Relaxed structures: Fm-3m RbBr(100) on Fm-3m PbSe(100)

4 cells of RbBr(100) on 5 of PbSe(100), with [01-1] along [01-3]; the film is strained by +0.2% and +0.2% in the plane and +0.2% along its normal. The learned potential PET-MAD placed the film on the substrate, for up to three pairs of terminations. DFT then relaxed up to 6 Å on each side of the interface, with the rest of the substrate held and the rest of the film rigid, and the same atoms of each slab alone.

The interface (24 Br, 40 Pb, 24 Rb and 40 Se atoms), relaxed in r2SCAN+rVV10:
128
Lattice="4.3452 8.6904 0 -8.6904 4.3452 0 0 0 56" pbc="T T F"
Pb -2.178 2.171 6.983
Se -4.348 4.338 6.962
Se -0.002 4.338 6.962
Pb -6.523 6.516 6.983
Pb -2.178 6.516 6.983
Pb 2.167 6.516 6.983
Se -4.348 8.683 6.962
Se -0.003 8.683 6.962
Pb -2.178 10.861 6.983
Se -4.348 13.028 6.962
Se -2.177 2.169 9.867
Pb -4.349 4.345 9.86
Pb -0.003 4.345 9.86
Se -6.522 6.514 9.867
Se -2.177 6.514 9.867
Se 2.168 6.514 9.867
Pb -4.349 8.69 9.86
Pb -0.003 8.69 9.86
Pb 4.342 8.69 9.86
Se -2.177 10.859 9.867
Se 0 0 13.069
Pb -2.173 2.173 13.069
Se -4.345 4.345 13.069
Se 0 4.345 13.069
Pb -6.518 6.518 13.069
Pb -2.173 6.518 13.069
Pb 2.173 6.518 13.069
Se -4.345 8.69 13.069
Se 0 8.69 13.069
Pb -2.173 10.863 13.069
Pb 0 0 16.141
Se -2.173 2.173 16.141
Pb -4.345 4.345 16.141
Pb 0 4.345 16.141
Se -6.518 6.518 16.141
Se -2.173 6.518 16.141
Se 2.173 6.518 16.141
Pb -4.345 8.69 16.141
Pb 0 8.69 16.141
Se -2.173 10.863 16.141
Se 0 0 19.214
Pb -2.173 2.173 19.214
Se -4.345 4.345 19.214
Se 0 4.345 19.214
Pb -6.518 6.518 19.214
Pb -2.173 6.518 19.214
Pb 2.173 6.518 19.214
Se -4.345 8.69 19.214
Se 0 8.69 19.214
Pb -2.173 10.863 19.214
Pb 0 0 22.286
Se -2.173 2.173 22.286
Pb -4.345 4.345 22.286
Pb 0 4.345 22.286
Se -6.518 6.518 22.286
Se -2.173 6.518 22.286
Se 2.173 6.518 22.286
Pb -4.345 8.69 22.286
Pb 0 8.69 22.286
Se -2.173 10.863 22.286
Se -4.342 8.684 25.423
Pb -2.179 2.174 25.471
Se -8.668 4.346 25.457
Se -4.373 4.337 25.467
Se -0.005 4.363 25.467
Pb -2.212 6.516 25.465
Pb 2.215 6.504 25.467
Pb -6.509 6.557 25.463
Se 0.004 8.659 25.458
Pb -2.177 10.822 25.47
Se -2.179 2.165 28.35
Pb -8.622 4.42 28.331
Pb 0.07 8.602 28.339
Pb -4.442 4.293 28.359
Pb -0.056 4.424 28.352
Se -6.521 6.543 28.419
Se -2.199 6.505 28.424
Se 2.208 6.51 28.418
Se -2.169 10.827 28.426
Pb -4.325 8.693 28.479
Br -4.219 8.694 31.715
Br -6.368 4.356 31.839
Br 0.121 6.534 31.839
Rb 1.224 3.214 31.86
Rb -3.066 5.434 31.853
Rb 3.339 7.6 31.854
Rb -0.952 9.848 31.858
Br -2.019 2.175 32.056
Br 1.25 3.268 35.279
Rb -6.37 4.351 35.267
Br -3.116 5.451 35.276
Rb 0.146 6.522 35.265
Br 3.412 7.586 35.272
Rb -4.198 8.689 35.257
Br -0.959 9.776 35.275
Rb -2.026 2.173 35.35
Br -2.018 2.17 38.706
Rb 1.241 3.256 38.706
Br -6.363 4.343 38.706
Rb -3.104 5.429 38.706
Br 0.154 6.515 38.706
Rb 3.413 7.602 38.706
Br -4.191 8.688 38.706
Rb -0.932 9.774 38.706
Rb -2.018 2.17 42.143
Br 1.241 3.256 42.143
Rb -6.363 4.343 42.143
Br -3.104 5.429 42.143
Rb 0.154 6.515 42.143
Br 3.413 7.602 42.143
Rb -4.191 8.688 42.143
Br -0.932 9.774 42.143
Br -2.023 2.17 45.58
Rb 1.252 3.265 45.588
Br -6.369 4.343 45.58
Rb -3.093 5.438 45.588
Br 0.149 6.515 45.58
Rb 3.425 7.61 45.588
Br -4.196 8.688 45.58
Rb -0.92 9.783 45.588
Rb -2.018 2.17 49.007
Br 1.24 3.256 49.007
Rb -6.363 4.343 49.007
Br -3.106 5.428 49.007
Rb 0.154 6.516 49.007
Br 3.412 7.601 49.007
Rb -4.191 8.688 49.007
Br -0.933 9.773 49.007

The strained slab of Fm-3m RbBr(100) alone (24 Br and 24 Rb atoms), relaxed in r2SCAN+rVV10:
48
Lattice="4.3452 8.6904 0 -8.6904 4.3452 0 0 0 30.24" pbc="T T F"
Br -2.015 2.17 6.547
Rb 1.244 3.261 6.544
Rb -3.098 5.434 6.546
Br 0.159 6.528 6.543
Br -4.187 8.695 6.548
Rb -0.929 9.78 6.536
Br -6.362 4.351 6.551
Rb 3.422 7.602 6.551
Rb -2.018 2.161 9.957
Br 1.239 3.257 9.97
Rb -6.352 4.346 9.965
Br -3.095 5.426 9.974
Rb 0.162 6.514 9.954
Br 3.421 7.602 9.969
Rb -4.18 8.678 9.966
Br -0.929 9.776 9.965
Br -2.012 2.166 13.403
Rb 1.247 3.252 13.403
Br -6.357 4.339 13.403
Rb -3.098 5.425 13.403
Br 0.161 6.511 13.403
Rb 3.42 7.598 13.403
Br -4.184 8.684 13.403
Rb -0.925 9.77 13.403
Rb -2.012 2.166 16.839
Br 1.247 3.252 16.839
Rb -6.357 4.339 16.839
Br -3.098 5.425 16.839
Rb 0.161 6.511 16.839
Br 3.42 7.598 16.839
Rb -4.184 8.684 16.839
Br -0.925 9.77 16.839
Br -2.017 2.166 20.277
Rb 1.259 3.261 20.284
Br -6.362 4.339 20.277
Rb -3.087 5.434 20.284
Br 0.156 6.511 20.277
Rb 3.431 7.606 20.284
Br -4.189 8.684 20.277
Rb -0.914 9.779 20.284
Rb -2.012 2.166 23.703
Br 1.246 3.252 23.704
Rb -6.357 4.339 23.703
Br -3.099 5.424 23.704
Rb 0.161 6.512 23.703
Br 3.419 7.597 23.704
Rb -4.184 8.684 23.703
Br -0.927 9.769 23.704
